Relaxed structures from a DFT study of an O vacancy near the interface of SiO2 on Si0.5Ge0.5(001) strained to Si

They can include metastable forms and reference structures, such as a clean host or a free molecule. Learned potentials proposed many of the starting structures, and made any amorphous part.

A periodic cell (Ge44H6O68Si89, charge +1, net moment 1 μB), relaxed in r2SCAN:
207
Lattice="10.8886 0 0 0 10.8886 0 0.5626 0.159 30.5215" pbc="T T T"
O 2.869 8.191 0.113
O 8.363 2.697 0.224
Si 1.689 7.137 0.598
Si 3.95 9.355 0.584
Si 1.304 1.286 0.66
Si 4.417 4.194 0.703
Si 7.28 1.565 0.75
Si 9.425 3.823 0.809
Si 7.505 7.393 0.771
Si 9.141 9.147 0.757
Si 2.79 5.44 1.883
Ge 5.615 8.27 1.935
Si 2.799 0.02 1.955
Si 8.306 5.526 1.991
Ge 0.142 8.275 1.975
Ge 0.09 2.667 2.141
Ge 5.73 2.809 2.073
Si 8.274 10.858 2.122
Ge 4.201 1.402 3.349
Ge 4.205 6.805 3.31
Si 1.521 4.105 3.385
Ge 9.711 6.818 3.424
Si 1.501 9.593 3.423
Si 7.029 4.186 3.481
Si 6.872 9.584 3.484
Ge 9.619 1.306 3.551
Si 2.874 8.207 4.744
Si 2.878 2.786 4.78
Ge 0.164 5.417 4.848
Ge 5.552 5.459 4.829
Si 8.3 8.216 4.79
Ge 5.517 0.03 4.87
Si 8.323 2.791 4.863
Ge 0.145 10.843 4.919
Ge 1.547 1.404 6.226
Ge 6.956 1.414 6.244
Si 4.19 4.101 6.231
Ge 1.567 6.836 6.209
Ge 6.973 6.843 6.221
Si 4.151 9.529 6.225
Si 9.664 4.088 6.265
Si 9.612 9.508 6.263
Si 2.864 5.437 7.639
Si 8.295 5.425 7.622
Ge 0.144 8.185 7.637
Ge 5.572 8.226 7.633
Si 2.833 10.869 7.63
Si 8.284 10.88 7.639
Ge 0.158 2.758 7.668
Ge 5.578 2.788 7.657
Ge 4.178 1.366 9.019
Ge 9.648 6.778 9.032
Si 1.506 9.539 9.048
Ge 9.631 1.36 9.063
Si 1.546 4.093 9.055
Si 6.981 4.107 9.061
Ge 4.202 6.818 9.059
Si 6.945 9.557 9.05
Si 2.881 2.749 10.448
Si 8.292 8.175 10.392
Si 8.303 2.763 10.473
Ge 5.597 5.425 10.474
Ge 11.028 5.387 10.455
Si 2.851 8.215 10.451
Ge 11.016 10.85 10.478
Ge 5.546 10.892 10.451
Ge 1.539 6.781 11.843
Si 9.586 9.484 11.813
Ge 1.554 1.361 11.86
Ge 6.913 1.403 11.871
Si 4.218 4.071 11.866
Si 9.663 4.067 11.892
Ge 7.006 6.816 11.872
Si 4.167 9.568 11.866
Ge 10.944 8.111 13.196
Ge 5.584 8.236 13.211
Si 8.215 10.806 13.175
Ge 11.065 2.724 13.282
Si 2.903 5.405 13.252
Si 8.337 5.412 13.295
Si 2.855 10.885 13.327
Ge 5.558 2.788 13.367
Ge 9.596 1.236 14.519
Si 1.435 9.434 14.544
Ge 4.27 6.821 14.626
Si 1.596 4.073 14.668
Si 7.02 4.123 14.742
Si 6.914 9.539 14.676
Ge 4.172 1.393 14.822
Ge 9.647 6.774 14.764
Si 2.773 8.134 15.931
Si 10.928 10.706 15.876
Si 8.361 2.639 15.988
Ge 11.123 5.373 16.11
Ge 5.81 5.658 16.13
Si 8.276 8.239 16.081
Si 3.039 2.99 16.229
Ge 5.611 10.881 16.182
O 1.088 0.868 16.576
Si 10.076 3.586 17.258
Si 3.944 9.572 17.298
Si 4.237 4.577 17.413
Si 1.834 6.565 17.4
Si 9.433 9.748 17.4
Si 7.3 1.151 17.455
Si 0.818 1.99 17.71
O 2.31 2.639 17.719
Ge 6.954 7.141 17.737
O 3.073 5.625 17.936
O 8.405 10.922 17.963
H 3.055 10.49 18.067
H 9.654 3.956 18.623
O 4.984 3.958 18.746
O 1.135 7.222 18.724
O 9.989 8.955 18.74
O 6.787 1.982 18.785
Si 5.294 8.473 18.782
O 0.385 1.195 19.058
Si 6.318 3.382 19.444
O 9.621 6.372 19.422
Si 10.646 7.643 19.441
O 7.534 4.458 19.486
Si 8.035 6.015 19.616
O 5.879 9.796 19.605
O 4.709 7.481 19.969
Si 11.16 1.162 20.652
O 5.911 3.065 20.995
O 11.018 8.05 20.971
O 9.591 1.232 21.137
Si 5.762 10.28 21.126
O 1.136 2.403 21.194
O 7.822 6.358 21.22
O 0.86 10.636 21.184
O 4.803 0.674 21.417
Si 4.588 7.599 21.574
O 7.229 10.776 21.553
Si 4.969 2.177 21.925
O 1.834 4.838 21.889
Si 11.049 9.366 21.902
O 3.06 7.276 21.998
O 5.117 9.081 22.01
Si 8.706 0.238 22.058
O 3.561 2.836 22.24
Si 1.969 3.252 22.267
O 9.51 9.757 22.267
O 5.523 6.536 22.353
Si 7.06 6.169 22.626
Si 2.376 6.055 22.812
O 7.1 4.619 23.201
O 0.92 9.099 23.294
O 5.889 2.172 23.427
O 8.418 0.97 23.491
O 1.338 2.891 23.703
O 3.534 5.358 23.693
O 1.264 6.594 23.848
O 7.659 7.081 23.813
Si 6.424 3.654 24.268
Si 7.155 1.271 24.399
Si 0.682 7.986 24.44
H 1.719 3.272 24.502
O 10.008 7.78 24.708
Si 8.531 7.378 25.149
O 7.375 2.688 25.171
O 5.298 4.301 25.161
Si 3.904 5.141 25.222
O 6.596 10.906 25.197
O 2.738 4.216 25.834
O 1.384 8.446 25.801
O 7.899 8.661 25.93
O 4.075 6.531 25.981
O 8.583 6.021 26.052
O 5.327 8.822 26.258
Si 6.695 9.671 26.311
H 2.772 10.503 26.298
O 0.815 2.753 26.771
Si 2.081 9.376 26.935
Si 10.159 2.328 27.094
Si 4.498 7.67 27.051
Si 2.076 3.645 27.2
O 9.358 3.735 27.385
Si 8.966 5.316 27.478
O 3.181 8.39 27.648
O 6.895 10.354 27.757
O 3.176 2.712 27.899
O 5.328 4.265 27.963
O 0.979 9.96 27.962
O 1.687 4.899 28.119
O 10.227 6.132 28.116
O 5.432 6.933 28.149
O 10.225 1.19 28.273
O 5.418 1.559 28.265
O 7.642 5.442 28.387
Si 4.623 2.925 28.576
Si 6.064 5.535 28.691
Si 6.179 0.303 28.962
Si 10.962 10.808 29.011
Si 0.58 5.626 29.05
O 9.89 9.801 29.695
O 5.141 10.219 29.744
O 1.366 6.812 29.807
H 7.774 7.351 29.855
O 7.279 0.924 29.954
O 10.852 4.532 30.055
O 0.973 0.442 30.236
O 4.475 3.202 30.154
H 2.479 2.388 30.251
O 5.814 5.435 30.286

A periodic cell (Ge44H6O68Si89, charge +2), relaxed in r2SCAN:
207
Lattice="10.8886 0 0 0 10.8886 0 0.5626 0.159 30.5215" pbc="T T T"
O 2.848 8.047 0.127
O 8.376 2.563 0.186
Si 3.961 9.206 0.576
Si 1.438 1.135 0.683
Si 7.269 1.432 0.747
Si 9.489 3.633 0.749
Si 4.438 4.16 0.724
Si 1.703 7.011 0.745
Si 7.553 7.342 0.759
Si 9.176 9.08 0.798
Si 8.425 5.461 1.884
Ge 5.663 8.191 1.938
Si 2.874 5.385 1.985
Ge 0.182 8.247 2.028
Si 2.915 10.801 1.991
Ge 0.231 2.603 2.093
Ge 5.768 2.745 2.05
Si 8.315 10.795 2.146
Ge 4.273 1.343 3.369
Si 1.576 4.057 3.427
Si 7.129 4.122 3.41
Ge 9.759 6.749 3.417
Ge 4.285 6.769 3.365
Ge 9.693 1.274 3.518
Si 1.567 9.549 3.458
Si 6.905 9.526 3.494
Si 2.937 2.726 4.795
Si 8.405 2.762 4.84
Ge 5.669 5.409 4.812
Si 2.943 8.175 4.781
Si 8.342 8.156 4.783
Ge 0.215 5.38 4.867
Ge 0.213 10.828 4.92
Ge 5.587 10.879 4.893
Ge 7.034 1.392 6.233
Si 4.269 4.068 6.209
Ge 1.623 6.807 6.22
Ge 7.035 6.81 6.241
Si 9.666 9.477 6.238
Ge 1.602 1.378 6.252
Si 9.716 4.06 6.276
Si 4.212 9.51 6.254
Ge 5.65 2.77 7.646
Si 2.942 5.412 7.627
Si 8.36 5.407 7.638
Ge 0.201 8.175 7.631
Ge 5.637 8.206 7.65
Si 8.354 10.859 7.628
Ge 0.217 2.746 7.684
Si 2.894 10.855 7.652
Ge 4.241 1.373 9.02
Ge 9.706 6.78 9.036
Ge 9.685 1.345 9.065
Si 1.612 4.092 9.056
Si 7.033 4.097 9.063
Ge 4.254 6.806 9.062
Si 1.557 9.529 9.052
Si 7.014 9.556 9.055
Si 8.364 8.186 10.406
Ge 5.612 10.905 10.446
Si 2.949 2.763 10.454
Si 8.355 2.757 10.469
Ge 0.208 5.401 10.453
Ge 5.657 5.426 10.474
Si 2.903 8.212 10.452
Ge 11.079 10.852 10.48
Si 9.66 9.5 11.834
Si 4.219 9.589 11.845
Ge 1.616 1.371 11.851
Ge 6.963 1.419 11.884
Si 4.273 4.099 11.88
Si 9.713 4.081 11.869
Ge 1.589 6.798 11.858
Ge 7.055 6.833 11.865
Ge 11.118 2.747 13.249
Ge 11.03 8.149 13.235
Ge 5.631 8.268 13.191
Si 8.272 10.824 13.18
Si 2.961 5.444 13.269
Si 8.393 5.435 13.274
Si 2.92 10.905 13.32
Ge 5.611 2.822 13.381
Ge 9.653 1.278 14.499
Si 1.631 4.093 14.641
Ge 4.302 6.91 14.638
Si 1.536 9.474 14.591
Si 7.066 4.189 14.743
Ge 9.683 6.804 14.748
Si 6.956 9.557 14.667
Ge 4.213 1.422 14.821
Si 10.976 10.745 15.858
Si 8.428 2.702 15.957
Si 2.894 8.238 16.048
Ge 0.299 5.432 16.064
Ge 5.843 5.759 16.115
Si 8.294 8.244 16.077
Si 3.042 3.008 16.215
Ge 5.683 10.932 16.164
O 1.103 0.901 16.61
Si 10.12 3.679 17.224
Si 4.259 4.624 17.322
Si 9.474 9.76 17.345
Si 7.384 1.193 17.4
Si 1.884 6.604 17.391
Si 4.09 9.702 17.449
Si 0.814 2.057 17.703
O 2.32 2.681 17.719
Ge 6.963 7.232 17.805
O 3.11 5.648 17.919
O 8.458 10.939 17.916
H 3.164 10.675 18.097
O 5.056 3.97 18.586
H 9.689 4.059 18.583
O 6.865 2 18.732
O 1.13 7.173 18.722
O 10.028 8.956 18.677
O 11.153 1.281 19.034
Si 5.469 8.689 19.014
Si 6.346 3.4 19.347
Si 10.654 7.654 19.415
O 7.566 4.467 19.456
O 9.599 6.416 19.51
Si 8.011 6.034 19.64
O 6.122 9.916 20.017
O 4.796 7.681 20.138
Si 10.793 1.327 20.589
O 5.776 3.075 20.827
O 11.081 8.151 20.907
O 9.174 1.241 20.982
O 3.043 3.003 21.141
O 0.434 2.72 21.176
O 7.673 6.35 21.219
O 4.545 0.831 21.331
O 0.531 10.865 21.252
Si 5.537 10.474 21.41
Si 4.488 2.446 21.55
Si 4.528 7.742 21.728
Si 10.838 9.453 21.802
Si 1.674 3.417 21.937
O 1.521 5.044 21.892
O 9.194 9.649 21.905
O 2.993 7.341 22.017
Si 8.618 0.234 22.094
O 4.856 9.274 22.235
O 6.889 0.197 22.359
O 5.492 6.754 22.558
Si 6.97 6.112 22.65
Si 2.239 6.157 22.821
O 4.732 2.793 23.112
O 6.847 4.537 23.066
O 0.57 9.257 23.264
O 1.607 2.801 23.425
O 8.783 0.727 23.65
O 3.386 5.351 23.635
O 7.76 6.875 23.839
Si 5.922 3.523 23.916
O 1.221 6.793 23.897
Si 7.233 0.754 24.108
H 2.066 3.2 24.17
Si 0.565 8.164 24.448
O 6.786 2.236 24.454
O 9.948 7.854 24.888
O 5.253 4.338 25.143
O 6.714 10.522 25.094
Si 3.828 5.113 25.152
Si 8.531 7.202 25.212
O 2.655 4.144 25.744
O 1.354 8.765 25.702
O 8.747 5.819 26.049
O 3.898 6.479 25.978
O 7.735 8.295 26.116
O 5.184 8.747 26.317
Si 6.632 9.447 26.345
H 2.894 10.607 26.498
Si 2.061 9.493 26.956
Si 4.319 7.596 27.068
O 0.725 2.97 27.184
Si 2.151 3.721 27.206
Si 8.912 5.284 27.558
O 9.15 3.656 27.67
O 3 8.337 27.652
O 6.843 10.266 27.723
O 3.233 2.749 27.861
O 5.448 4.173 28.003
O 0.938 10.088 27.968
O 1.906 5.07 28.087
O 10.239 6 28.23
O 5.212 6.847 28.193
Si 10.42 2.852 28.265
O 5.383 1.474 28.355
O 7.58 5.646 28.363
Si 4.658 2.884 28.606
O 10.293 1.315 28.672
Si 6.009 5.533 28.707
Si 6.152 0.181 28.963
Si 0.663 5.486 29.021
Si 10.995 10.78 29.162
O 10.909 3.948 29.595
O 9.897 9.741 29.727
O 5.121 10.071 29.724
H 7.804 7.382 29.841
O 7.276 0.765 29.964
H 2.527 2.103 30.105
O 1.225 6.448 30.146
O 4.412 3.219 30.166
O 5.83 5.408 30.311
O 1.03 0.207 30.437

A periodic cell (Ge44H6O68Si89, charge +1, net moment 1 μB), relaxed in r2SCAN:
207
Lattice="10.8886 0 0 0 10.8886 0 0.5626 0.159 30.5215" pbc="T T T"
O 2.803 8.138 0.099
O 8.326 2.66 0.24
Si 1.638 7.047 0.526
Si 1.212 1.286 0.639
Si 4.357 4.12 0.573
Si 3.854 9.316 0.589
Si 7.446 7.347 0.707
Si 9.1 9.104 0.674
Si 7.228 1.542 0.752
Si 9.391 3.777 0.825
Si 2.759 5.374 1.831
Ge 0.085 8.209 1.913
Ge 5.564 8.229 1.9
Si 2.694 10.87 1.943
Ge 5.66 2.794 2.034
Si 8.248 5.499 1.969
Si 8.244 10.809 2.084
Ge 0.041 2.632 2.18
Ge 4.136 1.373 3.305
Ge 4.159 6.756 3.265
Si 1.488 4.08 3.369
Si 6.965 4.156 3.447
Ge 9.659 6.788 3.396
Si 1.427 9.534 3.392
Si 6.833 9.544 3.444
Ge 9.565 1.253 3.544
Si 2.833 8.17 4.721
Si 2.841 2.759 4.774
Si 8.269 2.762 4.847
Ge 0.129 5.4 4.83
Ge 5.511 5.44 4.817
Si 8.26 8.191 4.779
Ge 5.477 10.898 4.829
Ge 0.1 10.796 4.916
Ge 1.507 1.373 6.206
Ge 6.907 1.387 6.225
Si 4.154 4.082 6.215
Si 9.627 4.067 6.237
Ge 1.528 6.814 6.196
Ge 6.935 6.821 6.208
Si 4.119 9.509 6.192
Si 9.568 9.481 6.26
Si 2.836 5.424 7.639
Si 8.271 5.411 7.619
Ge 5.542 8.218 7.629
Ge 11.005 8.17 7.641
Si 2.812 10.854 7.624
Si 8.249 10.87 7.64
Ge 11.013 2.743 7.661
Ge 5.547 2.777 7.654
Ge 4.15 1.362 9.014
Si 1.518 4.082 9.049
Ge 9.622 6.769 9.031
Si 1.484 9.53 9.042
Ge 9.601 1.353 9.059
Si 6.955 4.097 9.053
Ge 4.175 6.812 9.053
Si 6.919 9.55 9.051
Si 8.28 8.178 10.408
Si 2.864 2.754 10.461
Si 8.28 2.763 10.483
Ge 5.583 5.429 10.48
Ge 11.014 5.391 10.465
Si 2.831 8.214 10.464
Ge 5.53 10.901 10.459
Ge 11.004 10.854 10.483
Si 9.586 9.488 11.829
Ge 1.543 1.364 11.864
Ge 6.893 1.413 11.886
Si 4.206 4.084 11.878
Si 9.645 4.074 11.892
Ge 1.525 6.784 11.86
Ge 6.989 6.824 11.879
Si 4.152 9.578 11.866
Ge 10.957 8.13 13.239
Ge 5.574 8.257 13.225
Si 8.209 10.818 13.189
Ge 11.06 2.741 13.287
Si 2.903 5.427 13.283
Si 8.332 5.43 13.307
Si 2.855 10.901 13.344
Ge 5.549 2.811 13.398
Ge 9.595 1.258 14.517
Si 1.468 9.452 14.589
Si 1.589 4.086 14.68
Ge 4.265 6.864 14.658
Si 6.912 9.553 14.691
Ge 4.162 1.409 14.846
Si 7.013 4.166 14.768
Ge 9.638 6.789 14.783
Si 10.933 10.735 15.881
Si 8.381 2.679 15.986
Si 2.829 8.198 16.022
Ge 11.135 5.404 16.124
Si 8.268 8.253 16.105
Ge 5.815 5.729 16.162
Ge 5.624 10.912 16.2
Si 3.019 3.004 16.261
O 1.073 0.913 16.58
Si 10.084 3.624 17.274
Si 7.325 1.191 17.445
Si 4.239 4.607 17.405
Si 1.844 6.601 17.428
Si 4.012 9.639 17.426
Si 9.445 9.77 17.397
O 2.292 2.655 17.745
Si 0.796 2.002 17.752
Ge 6.956 7.211 17.809
O 3.072 5.642 17.943
O 8.417 10.947 17.929
H 3.079 10.602 18.076
H 9.647 4.014 18.625
O 6.826 2.033 18.748
O 5.024 3.983 18.686
O 1.133 7.24 18.741
O 10.008 8.979 18.719
Si 5.404 8.618 18.967
O 11.196 1.179 19.058
Si 6.35 3.428 19.423
O 7.568 4.507 19.423
O 9.626 6.429 19.47
Si 10.657 7.691 19.474
Si 8.046 6.051 19.678
O 6.07 9.867 19.827
O 4.801 7.583 20.092
Si 10.996 1.235 20.665
O 5.929 3.14 20.937
O 11.058 8.15 20.968
O 9.428 1.217 21.119
O 0.807 2.606 21.116
O 7.8 6.35 21.265
Si 5.779 10.424 21.336
O 0.781 10.772 21.274
O 4.777 0.798 21.363
O 3.37 2.958 21.616
Si 4.635 7.696 21.707
Si 4.836 2.35 21.822
O 1.701 4.981 21.861
Si 11.012 9.444 21.94
O 7.155 10.935 22.004
Si 1.869 3.362 22.063
O 3.108 7.307 22.062
O 5.061 9.205 22.141
Si 8.717 0.304 22.273
O 9.452 9.751 22.263
O 5.571 6.65 22.494
Si 7.082 6.137 22.712
Si 2.408 6.066 22.832
O 7.103 4.588 23.201
O 5.378 2.519 23.341
O 0.892 9.13 23.317
O 1.506 2.872 23.558
O 3.539 5.218 23.622
O 8.944 1.016 23.711
O 1.393 6.638 23.945
O 7.744 7.046 23.881
Si 6.338 3.528 24.174
H 1.974 3.261 24.305
Si 0.736 8.013 24.474
O 10.088 7.705 24.772
O 7.379 2.644 25.045
Si 8.355 1.341 25.19
O 5.41 4.375 25.2
Si 3.974 5.107 25.166
Si 8.631 7.237 25.22
O 7.453 10.908 25.62
O 2.789 4.187 25.814
O 4.09 6.588 25.804
O 1.423 8.546 25.819
O 8.692 5.807 25.996
O 5.563 8.851 26.149
O 8.07 8.394 26.218
H 2.796 10.621 26.313
O 0.724 2.617 26.52
Si 6.998 9.586 26.465
Si 10.05 2.148 26.846
Si 4.641 7.696 26.857
Si 2.198 9.429 26.925
Si 1.991 3.493 27.043
O 9.344 3.544 27.358
Si 8.942 5.119 27.438
O 3.376 8.464 27.524
O 3.068 2.556 27.816
O 5.199 4.167 27.883
O 10.205 0.988 28.007
O 1.552 4.682 28.038
O 5.489 6.849 27.965
O 6.902 10.121 28
O 1.154 9.907 28.076
O 5.377 1.451 28.198
O 10.139 5.962 28.172
O 7.583 5.235 28.304
Si 4.527 2.803 28.469
Si 6.004 5.426 28.544
Si 10.963 10.761 28.927
Si 6.116 0.236 28.988
Si 0.549 5.473 29.012
O 9.9 9.738 29.625
O 1.392 6.672 29.715
H 7.716 7.241 29.802
O 5.015 10.255 29.806
O 7.183 0.926 29.982
O 4.423 3.092 30.068
O 10.895 4.449 30.129
O 0.794 0.56 30.2
O 5.714 5.375 30.153
H 2.437 2.405 30.287

A periodic cell (Ge44H6O68Si89), relaxed in r2SCAN:
207
Lattice="10.8886 0 0 0 10.8886 0 0.5626 0.159 30.5215" pbc="T T T"
O 2.835 8.121 0.095
O 8.355 2.647 0.235
Si 1.669 7.035 0.539
Si 4.387 4.107 0.591
Si 3.881 9.302 0.6
Si 1.244 1.283 0.658
Si 7.478 7.342 0.715
Si 9.134 9.095 0.69
Si 7.256 1.532 0.762
Si 9.416 3.764 0.834
Si 2.784 5.359 1.833
Ge 0.119 8.197 1.92
Ge 5.592 8.221 1.905
Si 2.722 10.856 1.948
Ge 5.695 2.784 2.043
Si 8.278 5.489 1.968
Si 8.268 10.799 2.086
Ge 0.061 2.622 2.189
Ge 4.164 1.361 3.313
Ge 4.187 6.743 3.274
Si 1.515 4.069 3.38
Ge 9.686 6.776 3.403
Si 1.456 9.524 3.407
Si 6.998 4.149 3.46
Si 6.861 9.535 3.454
Ge 9.587 1.238 3.557
Si 2.862 8.159 4.718
Si 2.87 2.748 4.771
Si 8.298 2.752 4.847
Ge 0.155 5.39 4.832
Ge 5.537 5.427 4.819
Si 8.288 8.181 4.776
Ge 5.504 10.886 4.832
Ge 0.126 10.787 4.918
Ge 1.536 1.365 6.212
Ge 6.935 1.381 6.23
Si 4.18 4.069 6.223
Si 9.654 4.055 6.244
Ge 1.556 6.807 6.2
Ge 6.963 6.813 6.212
Si 4.145 9.496 6.199
Si 9.594 9.469 6.265
Si 2.861 5.414 7.631
Si 8.296 5.4 7.611
Ge 0.143 8.162 7.636
Ge 5.573 8.209 7.624
Si 2.836 10.843 7.616
Si 8.275 10.859 7.632
Ge 0.155 2.735 7.657
Ge 5.575 2.767 7.651
Ge 4.177 1.349 9.013
Ge 9.648 6.757 9.029
Si 1.51 9.521 9.043
Ge 9.628 1.341 9.057
Si 1.545 4.074 9.051
Si 6.983 4.088 9.054
Ge 4.202 6.801 9.051
Si 6.948 9.542 9.052
Si 2.893 2.744 10.448
Si 8.309 8.169 10.396
Ge 5.556 10.89 10.45
Si 8.309 2.753 10.471
Ge 5.608 5.418 10.47
Ge 11.038 5.38 10.456
Si 2.86 8.205 10.45
Ge 11.029 10.843 10.474
Si 9.612 9.478 11.824
Ge 1.57 1.356 11.858
Ge 6.922 1.402 11.879
Si 4.231 4.072 11.873
Si 9.672 4.063 11.888
Ge 1.551 6.777 11.851
Ge 7.016 6.815 11.871
Si 4.179 9.567 11.862
Ge 10.985 8.122 13.226
Ge 5.603 8.248 13.21
Si 8.236 10.808 13.178
Ge 11.088 2.733 13.273
Si 2.927 5.418 13.268
Si 8.357 5.42 13.292
Si 2.881 10.89 13.33
Ge 5.576 2.8 13.384
Ge 9.626 1.248 14.508
Ge 4.292 6.854 14.645
Si 1.493 9.443 14.581
Si 1.615 4.078 14.671
Si 6.936 9.543 14.682
Ge 4.189 1.398 14.836
Si 7.04 4.155 14.755
Ge 9.664 6.78 14.77
Si 10.959 10.723 15.871
Si 8.406 2.668 15.971
Si 2.857 8.187 16.009
Ge 11.159 5.396 16.109
Ge 5.839 5.714 16.147
Si 8.293 8.241 16.091
Si 3.044 2.993 16.245
Ge 5.65 10.901 16.189
O 1.1 0.89 16.589
Si 10.109 3.614 17.259
Si 7.352 1.18 17.43
Si 4.263 4.596 17.39
Si 1.87 6.589 17.413
Si 4.039 9.627 17.417
Si 9.468 9.758 17.381
Si 0.822 1.996 17.741
O 2.318 2.648 17.735
Ge 6.978 7.199 17.796
O 3.097 5.63 17.936
O 8.443 10.937 17.923
H 3.108 10.585 18.077
H 9.673 4.001 18.611
O 6.854 2.022 18.739
O 5.047 3.973 18.677
O 1.16 7.227 18.732
O 10.033 8.969 18.708
Si 5.43 8.604 18.956
O 11.226 1.187 19.061
Si 6.375 3.417 19.408
O 7.592 4.497 19.422
O 9.651 6.418 19.465
Si 10.683 7.68 19.457
Si 8.068 6.044 19.665
O 6.096 9.851 19.826
O 4.83 7.572 20.091
Si 11.019 1.229 20.663
O 5.953 3.128 20.925
O 11.084 8.139 20.955
O 9.451 1.207 21.119
O 0.827 2.594 21.138
O 7.827 6.34 21.259
Si 5.805 10.411 21.33
O 0.803 10.762 21.269
O 4.801 0.785 21.361
O 3.396 2.946 21.616
Si 4.665 7.684 21.703
Si 4.864 2.339 21.814
O 1.727 4.967 21.874
Si 11.034 9.43 21.927
O 7.178 10.925 22.003
Si 1.897 3.348 22.073
O 3.139 7.293 22.064
O 5.085 9.195 22.141
Si 8.741 0.29 22.269
O 9.474 9.735 22.252
O 5.603 6.642 22.496
Si 7.115 6.128 22.706
Si 2.439 6.056 22.838
O 7.132 4.578 23.196
O 5.407 2.51 23.332
O 0.912 9.117 23.305
O 1.547 2.859 23.572
O 3.569 5.207 23.629
O 8.975 0.994 23.71
O 1.424 6.633 23.949
O 7.78 7.032 23.878
Si 6.369 3.517 24.168
H 2.018 3.25 24.315
Si 0.764 8.01 24.472
O 10.118 7.698 24.777
O 7.412 2.63 25.034
Si 8.386 1.327 25.19
O 5.442 4.36 25.197
Si 4.006 5.092 25.173
Si 8.66 7.227 25.222
O 7.479 10.896 25.619
O 2.822 4.171 25.819
O 4.122 6.574 25.808
O 1.457 8.555 25.807
O 8.722 5.799 26
O 8.095 8.386 26.215
O 5.589 8.838 26.154
H 2.838 10.614 26.328
O 0.754 2.607 26.524
Si 7.023 9.577 26.471
Si 10.079 2.137 26.85
Si 4.669 7.682 26.864
Si 2.229 9.424 26.93
Si 2.019 3.484 27.053
O 9.37 3.533 27.351
Si 8.97 5.109 27.444
O 3.399 8.447 27.522
O 3.095 2.548 27.827
O 5.223 4.156 27.884
O 10.23 0.972 28.001
O 1.576 4.68 28.034
O 5.519 6.836 27.968
O 6.928 10.113 28.002
O 1.178 9.897 28.073
O 5.4 1.436 28.195
O 10.166 5.95 28.177
O 7.607 5.22 28.301
Si 4.557 2.791 28.48
Si 6.029 5.412 28.555
Si 10.995 10.755 28.936
Si 6.141 0.226 28.999
Si 0.576 5.463 29.024
O 9.938 9.735 29.637
O 1.418 6.66 29.723
H 7.745 7.243 29.808
O 5.041 10.24 29.808
O 7.208 0.923 29.982
O 4.466 3.077 30.074
O 10.921 4.428 30.128
O 0.841 0.574 30.182
O 5.74 5.362 30.158
H 2.478 2.411 30.322
